Relaxed point defects in Hg2CdS3 (Cc)

Each is one defect in a periodic cell, named by the atoms that it adds and removes. Nearby atoms may have rearranged, and its site needn't be the most stable one. Unless it was free, the lattice is the bulk crystal's, which may come from another functional.

One S vacancy (Cd8Hg16S23, charge +2), relaxed in r2SCAN+rVV10:
47
Lattice="6.0081 -6.2342 -6.7921 6.0081 6.2342 -6.7921 8.391 -6.2342 6.7931" pbc="T T T"
Hg 10.897 -1.06 -10.156
Hg 14.506 -3.123 -10.099
S 9.599 -3.114 -9.418
S 13.284 -1.015 -9.377
S 9.615 1.015 -9.417
Hg 9.92 -3.595 -7.022
Hg 9.879 1.526 -7.019
Cd 13.262 -1.051 -6.872
Hg 13.213 -5.16 -6.699
Hg 16.76 -3.171 -6.736
S 15.628 -5.265 -5.94
S 8.376 -5.183 -5.925
S 12.046 -3.041 -5.891
S 12.033 0.955 -5.927
S 8.372 3.108 -5.894
Hg 11.986 -7.271 -3.511
Cd 8.464 -5.171 -3.396
Cd 15.594 -5.164 -3.412
Hg 4.74 -3.034 -3.396
Cd 4.785 1.017 -3.442
Cd 11.965 1.059 -3.397
Hg 11.949 -3.166 -3.302
Hg 8.343 -1.047 -2.747
S 14.425 -7.249 -2.616
S 14.404 -3.119 -2.601
S 10.88 -9.339 -2.515
S 10.817 -5.243 -2.517
S 7.164 -3.192 -2.529
S 3.589 -0.99 -2.506
S 10.816 -1.02 -2.541
S 7.158 1.099 -2.531
Cd 13.815 -7.277 -0.244
Hg 14.363 -11.459 -0.063
Hg 14.382 -3.101 -0.085
Cd 3.525 -1.047 0.036
Cd 10.899 -1.038 0.008
Hg 10.724 -5.161 0.057
Hg 7.222 -3.164 0.087
S 9.611 -7.287 0.832
S 13.203 -5.164 0.84
S 5.967 -1.05 0.76
S 13.22 -9.383 0.857
S 9.629 -3.051 0.853
S 13.252 -1.052 0.871
Hg 9.594 -7.276 3.379
Hg 9.518 -3.166 3.41
S 8.358 -5.226 4.207

One S vacancy (Cd8Hg16S23, charge -2), loosely relaxed in r2SCAN+rVV10:
47
Lattice="6.0081 -6.2342 -6.7921 6.0081 6.2342 -6.7921 8.391 -6.2342 6.7931" pbc="T T T"
Hg 10.699 -1.03 -10.079
S 13.202 -1.074 -9.297
S 9.627 1.121 -9.31
S 9.643 -3.112 -9.027
Hg 13.283 -5.242 -7.016
Cd 6.288 -0.766 -6.793
Hg 5.992 -5.129 -6.716
Cd 13.163 -1.043 -6.737
Hg 8.727 0.522 -6.688
Hg 6.088 3.247 -6.684
Hg 9.403 -2.821 -6.228
S 15.687 -5.142 -6.009
S 12.08 -3.217 -6.02
S 11.711 0.888 -5.996
S 8.501 3.158 -5.967
S 8.408 -5.273 -5.925
Hg 8.553 -1.326 -4.154
Cd 15.676 -5.158 -3.469
Hg 12.039 -3.098 -3.454
Cd 11.995 1.003 -3.477
Hg 15.743 -9.346 -3.367
Hg 12.034 -7.295 -3.389
Cd 8.369 -5.238 -3.387
Hg 4.91 -3.136 -3.391
Hg 8.317 3.058 -3.427
Cd 4.859 1.134 -3.295
S 7.346 0.773 -2.779
S 10.818 -9.381 -2.576
S 14.474 -7.221 -2.561
S 10.81 -5.198 -2.56
S 3.663 -0.995 -2.567
S 10.787 -1.047 -2.588
S 7.306 -3.099 -2.518
S 14.44 -3.141 -2.512
Cd 10.731 -1.069 -0.06
Hg 10.938 -9.265 -0.009
Hg 10.798 -5.144 0.021
Hg 6.959 -3.317 0.028
Cd 3.658 -1.028 -0.017
S 13.389 -9.1 0.797
S 6.071 -1.033 0.821
S 9.595 -7.255 0.86
S 13.201 -5.105 0.923
S 9.508 -3.105 0.863
S 13.112 -0.984 0.888
Hg 9.602 -7.254 3.47
S 8.37 -5.154 4.247

One S vacancy (Cd8Hg16S23, charge -1, atomic moments summing to 0.6 μB), relaxed in r2SCAN+rVV10:
47
Lattice="6.0081 -6.2342 -6.7921 6.0081 6.2342 -6.7921 8.391 -6.2342 6.7931" pbc="T T T"
Hg 10.73 -1.06 -10.203
S 13.211 -0.992 -9.362
S 9.632 -3.103 -9.123
S 9.583 0.984 -9.149
Hg 13.159 -5.177 -6.88
Cd 13.226 -1.026 -6.804
Hg 6.086 -5.226 -6.722
Hg 6.102 3.157 -6.749
Hg 9.278 -2.611 -6.472
Hg 9.268 0.558 -6.5
S 11.953 -3.089 -6.056
S 8.493 -5.135 -5.956
S 11.946 1.015 -6.022
S 8.497 3.072 -5.959
S 15.609 -5.22 -5.944
Hg 8.445 -1.035 -4.251
Hg 11.995 -3.043 -3.492
Cd 12.009 1.026 -3.478
Cd 8.393 -5.153 -3.423
Cd 15.65 -5.197 -3.398
Hg 8.31 3.105 -3.393
Hg 12.005 -7.288 -3.34
Cd 4.85 1.081 -3.255
Hg 4.853 -3.193 -3.141
S 7.346 -2.951 -2.672
S 10.7 -1.004 -2.674
S 7.32 0.858 -2.684
S 10.81 -9.389 -2.553
S 10.824 -5.164 -2.568
S 14.48 -7.277 -2.477
S 14.399 -3.156 -2.546
S 3.62 -1.021 -2.517
Hg 7.163 -3.147 -0.078
Cd 10.733 -1.046 -0.135
Hg 10.875 -9.396 0.019
Cd 14.339 -7.285 0.038
Hg 10.86 -5.205 0.001
Cd 3.614 -1.028 0.038
S 9.63 -7.291 0.836
S 9.615 -3.12 0.831
S 13.123 -1.046 0.821
S 13.272 -5.196 0.949
S 6.039 -1.045 0.859
S 13.272 -9.351 0.971
Hg 9.575 -7.28 3.422
Hg 9.692 -3.159 3.391
S 8.375 -5.185 4.258

One Hg vacancy (Cd8Hg15S24, charge -2), relaxed in r2SCAN+rVV10:
47
Lattice="6.0081 -6.2342 -6.7921 6.0081 6.2342 -6.7921 8.391 -6.2342 6.7931" pbc="T T T"
Hg 14.369 -3.09 -10.173
Hg 10.65 -0.887 -10.101
S 9.739 1.334 -9.469
S 9.66 -3.152 -9.372
S 13.186 -1 -9.349
Hg 9.551 1.027 -7.005
Hg 13.19 -5.218 -6.779
Hg 9.534 -3.128 -6.783
Cd 13.207 -1.026 -6.807
Hg 6.011 3.11 -6.771
S 8.422 -5.265 -5.955
S 12.002 -3.101 -5.959
S 11.984 1.025 -5.958
S 15.623 -5.195 -5.943
S 8.415 -1.005 -5.939
S 8.448 3.129 -5.947
Hg 15.592 -9.358 -3.361
Hg 11.993 -7.294 -3.394
Cd 15.732 -5.159 -3.376
Cd 8.375 -5.135 -3.392
Hg 11.999 -3.097 -3.373
Cd 4.759 0.908 -3.365
Cd 12.001 1.053 -3.433
Hg 8.303 -1.19 -3.312
S 6.988 -3.183 -2.676
S 14.442 -7.213 -2.551
S 14.425 -3.119 -2.563
S 3.778 -1.27 -2.628
S 7.202 1.026 -2.568
S 10.806 -9.374 -2.516
S 10.793 -5.197 -2.542
S 10.79 -1.001 -2.547
Hg 7.183 -3.169 -0.194
Cd 3.612 -1.056 -0.142
Cd 14.383 -7.352 0.004
Cd 10.822 -1.03 0.003
Hg 14.307 -11.293 0.074
Hg 10.97 -9.342 0.1
Hg 10.771 -5.222 0.065
S 9.589 -3.089 0.838
S 6 -1.086 0.832
S 9.574 -7.307 0.88
S 13.222 -5.232 0.858
S 13.213 -1.035 0.858
S 13.252 -9.295 1.089
Hg 9.793 -7.252 3.526
S 8.385 -5.222 4.25

One Cd vacancy (Cd7Hg16S24, charge -2), relaxed in r2SCAN+rVV10:
47
Lattice="6.0081 -6.2342 -6.7921 6.0081 6.2342 -6.7921 8.391 -6.2342 6.7931" pbc="T T T"
Hg 14.304 -2.939 -10.085
Hg 10.982 -1.046 -10.075
S 13.365 -0.736 -9.422
S 9.602 1.038 -9.359
S 9.637 -3.113 -9.345
Cd 13.212 -1.028 -6.931
Hg 13.118 -5.19 -6.784
Hg 16.807 -3.119 -6.797
Cd 6.03 -1.064 -6.793
Hg 9.587 1.031 -6.771
Hg 6.009 3.139 -6.751
Hg 6.169 -5.202 -6.685
Hg 9.531 -3.271 -6.734
S 15.592 -5.222 -5.961
S 12.025 -3.052 -5.956
S 12.036 1.022 -5.955
S 8.421 -1.069 -5.936
S 8.437 3.144 -5.926
S 8.456 -5.257 -5.713
Cd 15.607 -5.194 -3.417
Cd 4.811 1.045 -3.409
Cd 11.997 1.03 -3.422
Hg 11.911 -7.159 -3.32
Hg 11.913 -3.22 -3.332
Hg 4.964 -3.129 -3.304
Hg 8.268 -1.191 -3.305
S 10.546 -5.19 -2.666
S 7.368 -3.431 -2.672
S 10.809 -9.372 -2.579
S 14.397 -7.256 -2.551
S 14.397 -3.136 -2.556
S 3.632 -1.045 -2.562
S 10.792 -1.022 -2.567
S 7.229 1.048 -2.587
Hg 10.792 -5.181 -0.174
Hg 7.164 -3.117 -0.197
Cd 10.802 -1.052 -0.026
Cd 3.572 -0.974 -0.001
S 9.594 -7.258 0.824
S 13.199 -5.226 0.835
S 9.596 -3.115 0.819
S 6.002 -1.088 0.845
S 13.214 -9.356 0.855
S 13.178 -1.021 0.87
Hg 9.574 -7.266 3.394
Hg 9.588 -3.12 3.38
S 8.38 -5.189 4.272

One interstitial S atom (Cd8Hg16S25, charge -2), loosely relaxed in r2SCAN+rVV10:
49
Lattice="6.0081 -6.2342 -6.7921 6.0081 6.2342 -6.7921 8.391 -6.2342 6.7931" pbc="T T T"
Hg 10.873 -1.014 -10.185
S 13.24 -1.039 -9.352
S 9.731 -3.155 -9.339
S 9.662 1.059 -9.346
Cd 13.152 -1.005 -6.858
Hg 9.428 -3.098 -6.769
Hg 9.368 1.035 -6.771
Cd 5.96 -1.058 -6.661
Hg 13.01 -5.105 -6.606
Hg 16.683 -3.22 -6.47
S 8.22 3.177 -6.295
S 8.309 -5.256 -6.199
S 11.906 -3.018 -5.908
S 11.88 0.983 -5.887
S 15.456 -5.301 -5.772
S 8.354 -1.047 -5.825
S 10.399 -7.464 -4.665
Cd 8.799 -5.531 -3.655
Hg 8.814 3.252 -3.59
Cd 5.037 1.055 -3.377
Cd 15.641 -5.151 -3.266
Hg 5.147 -3.176 -3.256
Hg 11.828 -3.087 -3.317
Cd 11.984 0.999 -3.34
Hg 12.314 -7.393 -3.219
Hg 8.13 -1.062 -3.101
S 3.681 -1.06 -2.859
S 7.541 -3.473 -2.652
S 7.447 1.341 -2.696
S 14.318 -3.129 -2.616
S 10.716 -0.998 -2.499
S 14.59 -7.301 -2.402
S 10.967 -5.17 -2.286
S 11.053 -9.524 -2.132
S 6.255 -1.004 -0.679
Cd 3.632 -1.048 -0.315
Hg 14.237 -11.4 0.005
Hg 14.182 -3.196 -0.036
Cd 10.68 -1.031 0.015
Hg 10.582 -5.082 0.168
Hg 6.952 -3.157 0.186
S 13.078 -1.054 0.826
S 9.491 -7.272 0.863
S 13.091 -5.25 0.898
S 13.174 -9.347 0.966
S 9.437 -3.012 0.99
Hg 9.621 -7.352 3.439
Hg 9.709 -3.25 3.522
S 8.394 -5.272 4.222

One interstitial S atom (Cd8Hg16S25, charge -1, atomic moments summing to 0.7 μB), relaxed in r2SCAN+rVV10:
49
Lattice="6.0081 -6.2342 -6.7921 6.0081 6.2342 -6.7921 8.391 -6.2342 6.7931" pbc="T T T"
Hg 10.887 -1.043 -10.187
S 13.294 -1.056 -9.397
S 9.709 -3.145 -9.317
S 9.667 1.029 -9.331
Cd 13.133 -1.016 -6.879
Hg 9.444 0.992 -6.767
Hg 13.152 -5.034 -6.73
Hg 9.466 -3.085 -6.748
Cd 6.006 -1.051 -6.616
Hg 16.688 -3.171 -6.509
S 8.3 -5.238 -6.151
S 8.232 3.11 -6.147
S 11.93 -3.033 -5.913
S 11.924 1.009 -5.932
S 15.512 -5.29 -5.797
S 8.384 -1.05 -5.775
S 10.644 -7.489 -4.826
Cd 8.807 -5.516 -3.661
Hg 8.808 3.259 -3.589
Cd 11.946 1.026 -3.393
Cd 15.649 -5.152 -3.284
Hg 5.052 -3.172 -3.264
Hg 11.839 -3.081 -3.324
Cd 4.951 1.033 -3.326
Hg 12.381 -7.341 -3.169
Hg 8.093 -1.057 -3.062
S 3.596 -1.078 -2.853
S 7.471 -3.434 -2.664
S 7.37 1.28 -2.657
S 14.325 -3.15 -2.569
S 10.708 -0.99 -2.526
S 14.643 -7.292 -2.357
S 10.94 -5.186 -2.325
S 10.955 -9.474 -2.214
Cd 3.38 -1.077 -0.361
S 6.08 -0.997 -0.366
Hg 14.227 -11.398 0.03
Hg 7.136 -3.213 0.026
Hg 14.187 -3.212 0
Cd 10.728 -1.024 -0.016
Hg 10.636 -5.109 0.159
S 9.476 -7.261 0.844
S 13.106 -1.061 0.836
S 13.156 -9.332 0.943
S 13.102 -5.266 0.933
S 9.506 -3.014 0.971
Hg 9.499 -7.325 3.4
Hg 9.686 -3.25 3.517
S 8.341 -5.238 4.241

One interstitial Hg atom (Cd8Hg17S24, charge +2), relaxed in r2SCAN+rVV10:
49
Lattice="6.0081 -6.2342 -6.7921 6.0081 6.2342 -6.7921 8.391 -6.2342 6.7931" pbc="T T T"
Hg 11.033 -1.118 -10.315
S 9.784 -3.143 -9.39
S 13.341 -1.004 -9.367
S 9.536 0.775 -9.244
Cd 13.254 -1.047 -6.85
Hg 13.214 -5.229 -6.819
Hg 9.665 -3.159 -6.832
Hg 16.469 -3.157 -6.829
Hg 6.042 3.06 -6.812
Hg 9.503 0.911 -6.556
S 15.638 -5.327 -5.992
S 12.078 -3.112 -6.034
S 11.98 0.938 -5.981
S 8.461 3.138 -5.983
S 8.333 -5.122 -5.909
S 8.347 -1.185 -5.893
Hg 6.067 -3.147 -4.239
Cd 15.561 -5.306 -3.484
Hg 12.101 -3.178 -3.508
Cd 4.94 1.027 -3.507
Cd 12.047 1.063 -3.454
Hg 12.032 -7.37 -3.363
Cd 8.629 -5.249 -3.392
Hg 8.42 3.1 -3.418
Hg 8.662 -0.948 -3.316
S 14.461 -7.372 -2.654
S 10.978 -5.225 -2.575
S 14.511 -3.196 -2.59
Hg 3.658 -3.119 -2.554
S 11.037 -1.064 -2.585
S 7.271 1.001 -2.584
S 10.828 -9.415 -2.55
S 3.454 -0.779 -2.451
S 7.532 -3.145 -2.405
Hg 14.371 -11.537 -0.22
Cd 14.425 -7.27 -0.169
Cd 10.847 -1.113 -0.077
Hg 10.845 -5.139 -0.037
Cd 3.552 -0.921 0.127
Hg 7.062 -3.139 0.266
S 13.143 -9.364 0.603
S 9.578 -3.115 0.747
S 9.634 -7.219 0.795
S 13.255 -5.261 0.788
S 13.234 -1.073 0.769
S 5.959 -1.003 0.846
Hg 9.335 -7.251 3.307
Hg 9.837 -3.081 3.274
S 8.443 -5.07 4.095

One interstitial Cd atom (Cd9Hg16S24, charge +2), relaxed in r2SCAN+rVV10:
49
Lattice="6.0081 -6.2342 -6.7921 6.0081 6.2342 -6.7921 8.391 -6.2342 6.7931" pbc="T T T"
Hg 10.922 -1.091 -10.183
S 9.662 -3.148 -9.396
S 13.285 -1.098 -9.315
S 9.62 0.928 -9.349
Hg 16.571 -3.13 -6.9
Hg 9.814 -2.961 -6.909
Hg 13.229 -5.198 -6.753
Cd 13.291 -1.059 -6.798
Hg 9.654 1.216 -6.833
S 15.66 -5.25 -5.953
S 12.018 0.951 -5.964
S 8.434 -5.156 -5.936
S 12.101 -3.099 -5.915
S 8.409 -0.999 -5.912
S 8.4 3.162 -5.931
Cd 7.19 -3.075 -5.043
Hg 15.655 -9.314 -3.411
Hg 12.019 -7.242 -3.413
Cd 15.631 -5.197 -3.433
Hg 12.038 -3.15 -3.371
Cd 4.861 1.037 -3.429
Cd 12.033 1.01 -3.435
Hg 8.5 3.075 -3.38
Cd 8.511 -5.324 -3.313
Hg 4.52 -3.117 -3.272
Hg 8.476 -1.002 -3.011
S 10.908 -9.377 -2.59
S 14.439 -7.255 -2.626
S 14.462 -3.155 -2.568
S 10.868 -5.201 -2.516
S 7.199 -3.208 -2.496
S 10.911 -1.046 -2.528
S 3.611 -0.945 -2.519
S 7.213 1.069 -2.528
Hg 14.271 -11.536 -0.155
Cd 14.37 -7.163 -0.145
Hg 10.82 -5.204 0.04
Hg 14.385 -3.143 -0.038
Cd 10.86 -1.052 0
Cd 3.599 -1.048 0
Hg 7.203 -3.149 0.329
S 13.199 -9.308 0.826
S 9.651 -3.101 0.815
S 5.987 -1.027 0.816
S 9.649 -7.269 0.875
S 13.227 -5.195 0.857
S 13.23 -1.075 0.864
Hg 9.579 -7.293 3.437
S 8.428 -5.162 4.155

S in place of one Hg atom (Cd8Hg15S25, charge +2), loosely relaxed in r2SCAN+rVV10:
48
Lattice="6.0081 -6.2342 -6.7921 6.0081 6.2342 -6.7921 8.391 -6.2342 6.7931" pbc="T T T"
Hg 10.862 -1.037 -9.744
S 9.646 -3.164 -9.429
S 13.295 -1.009 -9.328
S 9.536 1.029 -9.33
Hg 16.334 -3.082 -6.955
Hg 6.223 2.684 -6.938
Hg 9.613 -3.233 -6.826
Cd 13.334 -0.966 -6.769
Hg 13.009 -5.215 -6.687
Hg 9.591 1.021 -6.664
S 19.325 -6.71 -6.071
S 8.47 -5.269 -5.981
S 12.038 -3.007 -6.005
S 8.402 -1.116 -6.003
S 12.055 1.079 -6.017
S 15.518 -5.212 -5.94
S 8.431 3.173 -5.94
Cd 8.434 -5.208 -3.497
Hg 11.853 -3.126 -3.475
Hg 8.391 -0.985 -3.454
Cd 12.021 1.067 -3.488
Hg 15.583 -9.277 -3.389
Hg 11.988 -7.255 -3.428
Cd 15.548 -5.18 -3.434
Cd 4.891 1.039 -3.437
Hg 8.351 3.066 -3.375
Hg 4.894 -3.172 -2.915
S 10.812 -9.36 -2.597
S 10.793 -5.208 -2.561
S 7.324 -3.136 -2.569
S 14.312 -3.133 -2.571
S 3.641 -1.027 -2.631
S 10.831 -0.976 -2.612
S 14.384 -7.243 -2.52
S 7.215 1.019 -2.492
Cd 3.639 -1.04 -0.094
Cd 10.782 -0.895 -0.123
Cd 14.395 -7.487 -0.007
Hg 10.812 -5.157 -0.036
Hg 7.42 -3.124 0.033
S 14.13 -11.252 0.101
S 13.073 -9.667 0.822
S 13.234 -5.367 0.842
S 6.004 -1.152 0.819
S 9.819 -3.01 0.853
S 9.674 -7.201 0.973
Hg 9.538 -7.279 3.602
S 8.373 -5.128 4.231

S in place of one Hg atom (Cd8Hg15S25, charge +1, atomic moments summing to 0.7 μB), loosely relaxed in r2SCAN+rVV10:
48
Lattice="6.0081 -6.2342 -6.7921 6.0081 6.2342 -6.7921 8.391 -6.2342 6.7931" pbc="T T T"
Hg 10.901 -0.948 -9.806
S 9.69 -3.096 -9.464
S 13.346 -0.965 -9.355
S 9.519 1.062 -9.238
Hg 16.362 -3.123 -7.009
Hg 6.2 2.719 -6.96
Hg 9.616 -3.263 -6.882
Cd 13.31 -0.96 -6.81
Hg 12.977 -5.209 -6.683
Hg 9.539 0.985 -6.594
S 8.439 -5.279 -6.089
S 15.491 -5.226 -5.952
S 12.029 -2.993 -6.01
S 8.364 -1.163 -5.986
S 12.026 1.069 -6.033
S 19.175 -6.707 -5.857
S 8.409 3.18 -5.926
Cd 8.52 -5.209 -3.623
Hg 11.895 -3.093 -3.457
Cd 12.16 1.052 -3.5
Hg 12.048 -7.286 -3.389
Cd 15.566 -5.208 -3.438
Hg 8.39 -1.014 -3.431
Cd 4.881 1.067 -3.446
Hg 8.351 3.076 -3.352
Hg 4.927 -3.168 -2.915
S 10.84 -9.407 -2.651
S 10.845 -5.208 -2.594
S 7.37 -3.193 -2.578
S 14.36 -3.117 -2.604
S 3.686 -1.013 -2.607
S 10.845 -0.942 -2.642
S 14.439 -7.291 -2.503
S 7.215 1.014 -2.497
Hg 10.765 -5.172 -0.055
Cd 3.659 -1.049 -0.072
Cd 10.797 -0.895 -0.149
Cd 14.342 -7.532 0.023
Hg 7.404 -3.153 0.013
S 13.885 -11.165 0.32
S 13.217 -5.35 0.823
S 9.805 -3.003 0.805
S 6.025 -1.167 0.834
S 9.656 -7.237 0.901
S 12.878 -9.519 1.06
Hg 9.602 -3.139 3.367
Hg 9.607 -7.247 3.537
S 8.464 -5.167 4.206

S in place of one Cd atom (Cd7Hg16S25, charge +2), loosely relaxed in r2SCAN+rVV10:
48
Lattice="6.0081 -6.2342 -6.7921 6.0081 6.2342 -6.7921 8.391 -6.2342 6.7931" pbc="T T T"
Hg 10.692 -0.951 -10.337
Hg 14.373 -3.027 -10.197
S 9.744 -3.064 -9.356
S 13.314 -0.836 -9.316
S 9.608 1.061 -9.303
Hg 6.15 -5.221 -6.852
Hg 16.807 -3.144 -6.887
Hg 9.594 -3.202 -6.785
Hg 13.267 -5.223 -6.694
Cd 13.247 -1.043 -6.748
Hg 9.511 1.094 -6.725
S 8.482 -5.269 -6.061
S 12.028 -3.121 -6.003
S 8.392 -1.085 -6.023
S 8.362 3.174 -5.955
S 15.664 -5.2 -5.921
S 11.953 0.954 -5.931
Hg 4.341 -3.125 -3.687
Hg 8.562 -0.62 -3.595
Hg 11.977 -3.075 -3.485
Cd 4.808 1.065 -3.452
Hg 11.928 -7.277 -3.44
Cd 15.588 -5.22 -3.389
Cd 12.021 1.007 -3.383
Hg 15.698 -9.279 -3.275
S 8.504 -5.201 -3.178
S 10.789 -9.387 -2.62
S 14.341 -7.247 -2.573
S 14.349 -3.179 -2.558
S 3.633 -1.01 -2.608
S 7.604 -3.641 -2.467
S 10.792 -1.051 -2.542
S 7.172 1.113 -2.511
S 10.673 -5.212 -2.447
Cd 3.618 -1.09 -0.088
Cd 14.374 -7.256 -0.042
Hg 14.326 -3.147 0.005
Cd 10.813 -1.004 -0.016
Hg 10.703 -5.247 0.242
Hg 7.253 -3.221 0.476
S 13.252 -9.381 0.715
S 13.182 -5.231 0.824
S 6.004 -1.074 0.785
S 13.224 -1.002 0.762
S 9.601 -7.371 0.894
S 9.686 -3.059 0.904
Hg 9.523 -7.293 3.496
S 8.409 -5.143 4.167

S in place of one Cd atom (Cd7Hg16S25, charge +1, atomic moments summing to 0.7 μB), loosely relaxed in r2SCAN+rVV10:
48
Lattice="6.0081 -6.2342 -6.7921 6.0081 6.2342 -6.7921 8.391 -6.2342 6.7931" pbc="T T T"
Hg 10.731 -1.3 -10.172
Hg 14.188 -3.035 -10.115
S 13.117 -0.899 -9.534
S 9.513 -3.286 -9.309
S 9.576 0.888 -9.329
Cd 13.156 -1.048 -7.067
Hg 6.128 -5.388 -6.735
Hg 13.311 -5.246 -6.656
Hg 9.547 -3.468 -6.716
Hg 9.578 1.044 -6.742
S 12.021 -3.114 -6.089
S 8.449 -1.186 -6.111
S 15.711 -5.184 -5.964
S 12.011 0.948 -5.968
S 8.425 -5.467 -5.882
S 8.378 3.065 -5.938
Hg 4.368 -3.374 -3.721
Hg 12.24 -2.661 -3.655
Hg 8.416 -0.843 -3.669
Hg 11.708 -7.039 -3.393
Cd 15.584 -5.23 -3.428
Cd 4.844 1.003 -3.392
Cd 11.984 1.144 -3.416
Hg 15.426 -9.271 -3.177
S 8.959 -4.752 -2.996
S 10.716 -9.266 -2.68
S 3.714 -1.155 -2.666
S 14.212 -7.166 -2.571
S 14.471 -3.119 -2.583
S 10.789 -0.926 -2.607
S 7.208 0.982 -2.497
S 7.877 -3.209 -2.37
S 10.93 -4.772 -2.316
Hg 10.849 -9.317 -0.154
Cd 3.553 -1.181 -0.149
Cd 10.756 -1.062 -0.097
Cd 14.415 -7.258 -0.036
Hg 14.377 -3.073 -0.014
Hg 7.207 -3.147 0.423
Hg 10.763 -5.236 0.487
S 13.283 -9.41 0.683
S 9.509 -7.348 0.785
S 13.097 -1.088 0.833
S 5.931 -1.025 0.83
S 13.255 -5.218 0.865
S 9.645 -3.051 0.99
Hg 9.654 -7.216 3.387
S 8.349 -5.234 4.241

Hg in place of one S atom (Cd8Hg17S23, charge -2), relaxed in r2SCAN+rVV10:
48
Lattice="6.0081 -6.2342 -6.7921 6.0081 6.2342 -6.7921 8.391 -6.2342 6.7931" pbc="T T T"
Hg 14.427 -3.023 -10.272
Hg 10.763 -1.045 -9.888
S 9.752 -3.247 -9.317
S 9.692 1.137 -9.338
S 13.273 -0.999 -9.247
Hg 8.313 -2.826 -6.884
Hg 8.346 0.738 -6.915
Hg 13.162 -5.073 -6.75
Hg 6.041 -5.275 -6.713
Cd 13.288 -1.04 -6.703
Hg 6.041 3.191 -6.705
S 15.629 -5.167 -5.968
S 11.916 -3.055 -6.002
S 11.916 0.954 -5.954
S 8.506 3.223 -5.981
S 8.493 -5.312 -5.946
Hg 9.917 -1.048 -5.355
Hg 11.938 -7.278 -3.508
Cd 8.45 -5.229 -3.453
Hg 4.864 -3.126 -3.534
Hg 12.061 -3.085 -3.474
Cd 4.918 1.022 -3.533
Cd 15.707 -5.167 -3.429
Cd 12.066 1.028 -3.432
Hg 8.528 -1.047 -2.978
S 14.397 -7.257 -2.816
S 10.846 -9.379 -2.581
S 10.844 -5.175 -2.581
S 3.714 -1.013 -2.634
S 7.28 1.084 -2.565
S 7.274 -3.162 -2.549
S 14.47 -3.14 -2.521
S 11.065 -1.021 -2.256
Cd 14.613 -7.265 -0.247
Cd 3.706 -1.028 -0.101
Hg 10.863 -9.351 -0.006
Hg 10.863 -5.193 -0.003
Hg 7.148 -3.281 0.057
Cd 10.868 -1.045 0.248
S 13.282 -9.272 0.712
S 13.285 -5.273 0.735
S 6.092 -1.051 0.726
S 9.618 -3.148 0.823
S 9.674 -7.274 0.876
S 13.251 -1.041 1.045
Hg 9.755 -3.124 3.404
Hg 9.634 -7.268 3.471
S 8.445 -5.171 4.265

Hg in place of one S atom (Cd8Hg17S23, charge -4), relaxed in r2SCAN+rVV10:
48
Lattice="6.0081 -6.2342 -6.7921 6.0081 6.2342 -6.7921 8.391 -6.2342 6.7931" pbc="T T T"
Hg 14.369 -3.039 -10.223
Hg 10.826 -0.984 -10
S 9.86 -3.233 -9.502
S 9.759 1.154 -9.309
S 13.321 -0.933 -9.243
Hg 8.321 -2.634 -7.212
Hg 13.204 -5.211 -6.79
Hg 16.719 -3.174 -6.784
Hg 6.11 -5.143 -6.708
Cd 13.23 -1.02 -6.687
Hg 8.75 0.43 -6.726
Hg 6.188 3.192 -6.613
S 15.66 -5.264 -5.875
S 8.53 -5.185 -5.944
S 8.608 3.107 -5.942
S 12.197 -3.146 -5.846
S 11.841 0.894 -5.831
Hg 9.867 -1.737 -4.972
Hg 7.209 -1.014 -4.334
Hg 5.023 -3.144 -3.493
Cd 5.069 0.973 -3.531
Hg 15.78 -9.306 -3.382
Hg 11.931 -7.241 -3.448
Cd 15.784 -5.192 -3.354
Cd 8.43 -5.101 -3.44
Hg 12.274 -3.004 -3.278
Cd 12.054 0.997 -3.32
S 14.383 -7.206 -2.717
S 10.854 -9.356 -2.555
S 10.863 -5.108 -2.601
S 3.76 -1.008 -2.565
S 14.667 -3.102 -2.453
S 7.407 1.076 -2.479
S 7.357 -3.092 -2.395
S 10.958 -1.033 -2.343
Cd 14.473 -7.201 -0.13
Hg 10.744 -5.04 -0.047
Cd 3.629 -1.01 -0.005
Hg 7 -3.388 0.053
Cd 10.917 -1.066 0.127
S 13.136 -9.303 0.719
S 13.179 -5.127 0.693
S 9.671 -7.209 0.836
S 6.042 -1.092 0.804
S 9.53 -3.042 0.868
S 13.308 -0.994 0.946
Hg 9.737 -7.197 3.414
S 8.48 -5.145 4.25

Hg in place of one S atom (Cd8Hg17S23, charge -1, atomic moments summing to 0.6 μB), relaxed in r2SCAN+rVV10:
48
Lattice="6.0081 -6.2342 -6.7921 6.0081 6.2342 -6.7921 8.391 -6.2342 6.7931" pbc="T T T"
Hg 10.795 -0.979 -9.949
S 9.685 1.181 -9.391
S 9.662 -3.149 -9.325
S 13.269 -1.045 -9.268
Hg 8.272 0.837 -7.069
Cd 6.319 -1.024 -6.976
Hg 13.271 -5.1 -6.765
Hg 8.916 -2.956 -6.764
Hg 5.971 -5.285 -6.73
Cd 13.303 -1.129 -6.728
Hg 5.987 3.156 -6.711
S 15.714 -5.154 -6.009
S 11.923 -3.136 -6.033
S 8.473 3.255 -6.003
S 8.402 -5.302 -5.896
S 11.953 0.866 -5.91
Hg 9.854 -0.786 -5.376
Cd 15.69 -5.166 -3.48
Hg 12.042 -3.148 -3.52
Hg 4.849 -3.04 -3.521
Cd 4.865 1.08 -3.471
Hg 8.426 3.159 -3.504
Hg 11.969 -7.281 -3.437
Cd 8.452 -5.244 -3.38
Cd 12.107 1.012 -3.377
Hg 8.497 -1.086 -2.94
S 14.422 -7.249 -2.743
S 10.852 -9.4 -2.595
S 3.677 -0.972 -2.61
S 7.259 1.063 -2.583
S 10.838 -5.193 -2.541
S 7.243 -3.184 -2.524
S 14.434 -3.167 -2.529
S 11.021 -1.068 -2.332
Cd 3.69 -0.984 -0.089
Hg 10.957 -9.305 -0.044
Hg 10.854 -5.183 0.05
Hg 6.988 -3.243 0.067
Cd 10.816 -1.104 0.188
S 13.412 -9.225 0.723
S 13.258 -5.278 0.798
S 9.518 -3.168 0.79
S 6.064 -1.011 0.779
S 9.686 -7.309 0.871
S 13.195 -1.058 1.004
Hg 9.664 -3.119 3.337
Hg 9.603 -7.32 3.454
S 8.477 -5.191 4.279
